Computed properties of HfZr3Pt2 (P4mm)

HfZr3Pt2 was derived from HfZr3Au2 (P4mm; itself a constructed crystal) by replacing Au by Cu, then replacing Cu by Pt.

Method
Our DFT code relaxed the cell in r2SCAN, with our DFT code's soft PAW datasets, plane waves to 500 eV, Gaussian smearing of 0.1 eV. A copy was also relaxed with the hybrid HSE06 (our DFT code), PBEsol (our DFT code) and the machine-learned potential PET-OMat-S.

Computing times, on virtual CPUs of a shared AMD EPYC server
Method | k-points | One run
r2SCAN (our DFT code) | 11×11×3 | 48 s on 1 CPU
r2SCAN (VASP) | 11×11×3 | not given
PBEsol (our DFT code) | 11×11×3 | 24 s on 1 CPU
r2SCAN+rVV10 (our DFT code) | 11×11×3 | 65 s on 1 CPU
mBEEF (VASP) | 11×11×3 | not given
HSE06 (our DFT code) | 9×9×3 | 68 s on 4 CPUs
PET-OMat-S | n/a | under 1 s on 1 CPU
One run is the wall time to compute the 6-atom cell from scratch, at fixed geometry with those k-points, plus any analysis of its bands, orbitals and charges, which differs between methods.

HSE06 tends to make a metal's bands too wide and its moments too large, so a GGA is often nearer to measurement. The density of states is a broadened average over interpolated bands, and can be 20% or more from the value at the Fermi level itself.

Structure
Tetragonal, P4mm (No. 99), with a = 3.355 Å, c = 10.536 Å
Zr 1a (0, 0, 0.3147), 1b (1/2, 1/2, 0.5043), 1b (1/2, 1/2, 0.8181)
Hf 1a (0, 0, 0.0044)
Pt 1a (0, 0, 0.6593), 1b (1/2, 1/2, 0.1555)

Stability
At 0 K, r2SCAN finds no imaginary vibration at the zone centre.

Properties
Property | Method and value
Formation energy (eV/atom) | r2SCAN gives −0.793, HSE06 gives −0.822, PBEsol gives −0.737, PET-OMat-S gives −0.730
Volume per atom (Å³) | r2SCAN gives 19.77, HSE06 gives 19.73, PBEsol gives 19.23, PET-OMat-S gives 19.92
Bulk modulus (GPa) | HSE06 gives 150, PBEsol gives 154, PET-OMat-S gives 140
Density of states at E_F (states/eV per atom) | r2SCAN gives 0.49, HSE06 gives 0.41, PBEsol gives 0.51
Shear modulus (GPa) | HSE06 gives 63, PBEsol gives 62, PET-OMat-S gives 50
Debye temperature from elasticity (K) | HSE06 gives 285, PBEsol gives 281, PET-OMat-S gives 255
Highest phonon at Γ (cm⁻¹) | r2SCAN gives 227, HSE06 gives 233, PBEsol gives 227, PET-OMat-S gives 222

It has no band gap in r2SCAN. It has none in HSE06 either.